Relaxed surfaces of Ca3Mn2O7 (Cmc21)

Miller indices refer to the conventional cell with roughly a = 19.4 Å, b = 5.2 Å, c = 5.2 Å. A slab's termination, or an adsorbate's site, needn't be the most stable one. Unless it was free, the lattice is the bulk crystal's, which may come from another functional.

A (011) slab (36 Ca, 24 Mn and 84 O atoms), relaxed in r2SCAN+rVV10+U with the first 48 atoms held:
144
Lattice="7.3875 0 0 0 19.303 0 0 0 24.8197" pbc="T T F"
O 4.69 1.677 11.204
O 4.69 17.626 11.204
O 6.772 0 11.315
O 2.974 3.777 11.328
O 2.974 15.526 11.328
Ca 2.724 9.652 11.39
Ca 6.437 9.652 11.37
Mn 2.842 1.892 11.494
Mn 6.541 1.892 11.488
O 4.969 7.578 11.489
O 0.71 7.974 11.49
O 0.71 11.329 11.49
O 4.969 11.725 11.489
Mn 2.842 17.411 11.494
Mn 6.541 17.411 11.488
O 6.375 3.777 11.62
Ca 2.912 6.047 11.602
Ca 6.649 6.047 11.559
Ca 2.912 13.256 11.602
Ca 6.649 13.256 11.559
O 6.375 15.526 11.62
O 2.669 0 11.725
O 0.995 2.074 11.769
O 0.995 17.229 11.769
O 2.842 7.974 13.051
O 2.842 11.329 13.051
Ca 0.875 0 13.237
Ca 4.589 0 13.217
O 1.126 5.874 13.175
O 4.924 9.652 13.162
O 1.126 13.429 13.175
O 6.249 1.677 13.337
O 3.121 2.074 13.336
Mn 0.993 7.76 13.341
Mn 4.693 7.76 13.335
Mn 0.993 11.543 13.341
Mn 4.693 11.543 13.335
O 3.121 17.229 13.336
O 6.249 17.626 13.337
Ca 1.064 3.605 13.449
Ca 4.8 3.605 13.406
Ca 1.064 15.698 13.449
Ca 4.8 15.698 13.406
O 4.527 5.874 13.467
O 4.527 13.429 13.467
O 6.535 7.578 13.616
O 0.82 9.652 13.572
O 6.535 11.725 13.616
O 2.835 0.033 7.429
O 1.09 1.894 7.43
O 1.011 17.425 7.416
Mn 6.597 1.948 7.644
Mn 6.511 17.308 7.647
O 6.595 19.279 7.616
O 1.128 7.611 7.717
O 4.525 7.859 7.725
O 4.523 11.455 7.725
O 1.126 11.693 7.717
O 4.683 1.814 7.912
Mn 2.846 1.948 7.88
O 6.577 3.812 7.881
Ca 6.485 9.649 7.948
O 6.538 15.459 7.882
Mn 2.786 17.404 7.867
O 4.617 17.474 7.913
Ca 6.598 6.016 7.975
Ca 2.895 9.655 7.965
Ca 6.579 13.263 7.972
O 2.867 3.758 8.122
Ca 2.861 6.027 8.065
Ca 2.843 13.29 8.07
O 2.802 15.583 8.102
O 6.525 7.934 9.395
O 1.142 9.652 9.423
O 6.522 11.369 9.396
Ca 0.828 0.011 9.487
Ca 4.823 0.005 9.528
O 4.797 5.866 9.478
O 4.778 13.443 9.482
O 2.556 1.591 9.617
Ca 1.02 3.54 9.646
Ca 4.811 3.533 9.612
Mn 0.984 7.745 9.591
Mn 4.687 7.73 9.582
Mn 0.982 11.557 9.592
Mn 4.681 11.575 9.586
Ca 4.775 15.769 9.621
O 2.527 17.725 9.608
O 6.786 1.912 9.688
O 0.871 5.863 9.707
O 4.525 9.653 9.742
O 0.868 13.44 9.706
Ca 0.992 15.76 9.661
O 6.768 17.385 9.689
O 2.835 7.622 9.843
O 2.831 11.68 9.843
O 0.994 1.774 15.01
O 0.998 17.537 15.006
O 2.962 0 15.081
O 6.593 3.79 15.126
O 1.253 7.703 15.137
Ca 2.617 9.652 15.12
Ca 6.482 9.653 15.14
O 1.273 11.597 15.14
O 6.612 15.516 15.123
Mn 2.851 1.902 15.235
Mn 6.524 1.886 15.244
O 4.388 8.096 15.237
O 4.404 11.224 15.23
Mn 2.853 17.401 15.238
Mn 6.531 17.417 15.243
O 2.786 3.789 15.341
Ca 2.849 6.1 15.265
Ca 6.635 6.109 15.342
Ca 2.876 13.203 15.277
Ca 6.686 13.194 15.344
O 2.784 15.516 15.342
O 4.685 1.961 15.44
O 4.689 17.343 15.438
O 6.456 0.001 15.457
O 4.78 13.4 16.744
Ca 4.575 0.004 16.804
O 4.714 5.944 16.766
Ca 1.018 19.3 16.764
Ca 1.016 3.559 16.887
Ca 4.754 3.678 16.862
O 6.486 7.901 16.906
O 6.535 11.383 16.9
Ca 4.771 15.639 16.869
Ca 1.024 15.727 16.89
O 0.943 5.793 16.973
Mn 4.639 7.786 16.985
Mn 4.694 11.572 16.971
O 0.98 13.476 16.983
O 2.697 1.774 17.1
O 6.651 2.05 17.123
O 6.664 17.25 17.122
O 2.698 17.527 17.101
Mn 0.987 7.667 17.18
O 1.132 9.633 17.212
Mn 1.061 11.585 17.183
O 2.872 7.732 17.425
O 2.941 11.621 17.428
O 4.656 9.688 17.459

A (011) slab (54 Ca, 36 Mn and 126 O atoms), relaxed in r2SCAN+rVV10+U with the first 72 atoms held:
216
Lattice="7.3875 0 0 0 19.303 0 0 0 30.3603" pbc="T T F"
O 2.842 7.974 13.051
O 2.842 11.329 13.051
Ca 0.875 0 13.237
Ca 4.589 0 13.217
O 1.126 5.874 13.175
O 4.924 9.652 13.162
O 1.126 13.429 13.175
O 6.249 1.677 13.337
O 3.121 2.074 13.336
Mn 0.993 7.76 13.341
Mn 4.693 7.76 13.335
Mn 0.993 11.543 13.341
Mn 4.693 11.543 13.335
O 3.121 17.229 13.336
O 6.249 17.626 13.337
Ca 1.064 3.605 13.449
Ca 4.8 3.605 13.406
Ca 1.064 15.698 13.449
Ca 4.8 15.698 13.406
O 4.527 5.874 13.467
O 4.527 13.429 13.467
O 6.535 7.578 13.616
O 0.82 9.652 13.572
O 6.535 11.725 13.616
O 0.993 1.677 14.898
O 0.993 17.626 14.898
O 3.075 0 15.009
O 6.665 3.777 15.022
O 6.665 15.526 15.022
Ca 2.74 9.652 15.064
Ca 6.415 9.652 15.084
Mn 2.845 1.892 15.182
Mn 6.533 1.892 15.188
O 1.273 7.578 15.183
O 4.401 7.974 15.183
O 4.401 11.329 15.183
O 1.273 11.725 15.183
Mn 2.845 17.411 15.182
Mn 6.533 17.411 15.188
O 2.679 3.777 15.314
Ca 2.952 6.047 15.253
Ca 6.603 6.047 15.295
Ca 2.952 13.256 15.253
Ca 6.603 13.256 15.295
O 2.679 15.526 15.314
O 6.359 0 15.419
O 4.686 2.074 15.463
O 4.686 17.229 15.463
O 6.533 7.974 16.744
O 6.533 11.329 16.744
Ca 0.892 0 16.911
Ca 4.566 0 16.93
O 4.816 5.874 16.869
O 1.227 9.652 16.856
O 4.816 13.429 16.869
O 2.553 1.677 17.03
O 6.812 2.074 17.03
Mn 0.996 7.76 17.029
Mn 4.684 7.76 17.035
Mn 0.996 11.543 17.029
Mn 4.684 11.543 17.035
O 6.812 17.229 17.03
O 2.553 17.626 17.03
Ca 1.104 3.605 17.1
Ca 4.755 3.605 17.142
Ca 1.104 15.698 17.1
Ca 4.755 15.698 17.142
O 0.83 5.874 17.161
O 0.83 13.429 17.161
O 2.838 7.578 17.31
O 4.511 9.652 17.265
O 2.838 11.725 17.31
O 2.836 0.033 7.422
O 1.091 1.899 7.437
O 1.009 17.43 7.425
Mn 6.601 1.943 7.644
Mn 6.513 17.311 7.647
O 6.597 19.28 7.592
O 1.134 7.604 7.72
O 4.553 7.849 7.728
O 4.549 11.462 7.728
O 1.127 11.7 7.72
O 4.686 1.811 7.905
Mn 2.847 1.947 7.88
O 6.58 3.807 7.905
O 6.538 15.464 7.907
Mn 2.783 17.409 7.867
O 4.619 17.478 7.905
Ca 6.599 6.01 7.984
Ca 6.472 9.649 7.982
Ca 2.916 9.653 7.981
Ca 6.577 13.271 7.981
O 2.873 3.757 8.125
Ca 2.877 6.017 8.065
Ca 2.853 13.303 8.071
O 2.801 15.587 8.103
O 6.542 7.915 9.421
O 1.143 9.652 9.425
O 6.535 11.388 9.424
Ca 0.835 0.009 9.54
Ca 4.803 0.004 9.518
O 4.799 5.862 9.497
O 4.776 13.445 9.499
O 2.568 1.584 9.619
Ca 4.813 3.524 9.613
Mn 1.002 7.739 9.577
Mn 4.701 7.729 9.592
Mn 0.997 11.562 9.578
Mn 4.692 11.575 9.592
Ca 4.768 15.778 9.62
O 2.537 17.736 9.61
O 6.783 1.864 9.69
Ca 1.014 3.527 9.653
O 0.895 5.86 9.707
O 4.556 9.653 9.732
O 0.891 13.442 9.705
Ca 0.983 15.774 9.67
O 6.759 17.436 9.689
O 2.847 7.633 9.826
O 2.84 11.669 9.824
O 4.684 1.666 11.2
O 4.671 17.636 11.197
O 2.985 3.764 11.317
O 2.969 15.541 11.31
O 6.762 -0.001 11.412
Ca 2.743 9.65 11.418
Ca 6.466 9.651 11.432
Mn 2.856 1.898 11.505
Mn 6.547 1.885 11.486
O 4.936 7.605 11.492
O 0.751 7.961 11.491
O 0.749 11.343 11.491
O 4.932 11.699 11.492
Mn 2.845 17.412 11.509
Mn 6.537 17.418 11.483
O 6.392 3.781 11.568
Ca 2.918 6.038 11.583
Ca 6.64 6.049 11.553
Ca 2.915 13.263 11.584
Ca 6.636 13.252 11.554
O 6.382 15.52 11.565
O 2.651 -0.002 11.742
O 1.006 2.08 11.76
O 0.997 17.22 11.758
O 4.697 1.662 18.592
O 4.692 17.639 18.599
O 6.796 -0.001 18.707
O 2.978 3.786 18.779
Ca 2.71 9.652 18.788
Ca 6.424 9.65 18.754
O 2.975 15.515 18.771
Mn 6.541 17.423 18.85
Mn 2.839 1.871 18.881
Mn 6.546 1.886 18.854
Ca 6.616 6.042 18.899
O 4.93 7.594 18.884
O 0.751 7.963 18.89
O 0.749 11.341 18.89
O 4.924 11.708 18.884
Ca 6.609 13.259 18.895
Mn 2.83 17.428 18.882
O 2.616 -0.001 19.013
O 6.348 3.762 19.003
Ca 2.88 6.049 18.956
Ca 2.868 13.254 18.957
O 6.345 15.544 19.016
O 0.984 2.08 19.163
O 0.976 17.221 19.16
O 2.842 7.858 20.568
O 4.778 9.652 20.634
O 2.834 11.453 20.573
Ca 4.481 19.301 20.637
Ca 0.948 0 20.678
O 3.108 1.882 20.676
O 1.049 5.861 20.662
O 1.024 13.445 20.663
O 3.08 17.415 20.674
O 6.251 1.569 20.76
Ca 4.7 3.535 20.796
Mn 4.697 7.74 20.779
Mn 0.991 7.753 20.806
Mn 0.981 11.549 20.808
Mn 4.691 11.562 20.779
Ca 4.671 15.769 20.788
O 6.24 17.753 20.769
Ca 1.136 3.543 20.881
O 4.644 5.858 20.876
O 4.64 13.446 20.875
Ca 1.072 15.761 20.881
O 6.536 7.71 20.961
O 0.936 9.652 21.007
O 6.528 11.594 20.962
O 6.613 3.745 22.276
Ca 2.886 9.647 22.303
Ca 6.419 9.655 22.338
O 6.545 15.599 22.301
O 0.988 1.735 22.437
Ca 6.593 5.979 22.387
Ca 2.874 6.062 22.42
Ca 2.861 13.225 22.417
Ca 6.574 13.339 22.381
O 0.937 17.553 22.45
Mn 6.534 1.918 22.501
O 2.83 3.815 22.496
O 2.785 15.452 22.485
Mn 6.475 17.441 22.519
O 4.554 7.861 22.646
O 4.55 11.439 22.646
Mn 2.9 1.926 22.722
O 1.112 7.583 22.665
O 1.094 11.718 22.667
Mn 2.824 17.323 22.721
O 2.956 19.285 22.796
O 4.706 17.39 22.948
O 6.495 0.036 22.994
O 4.779 1.958 22.955
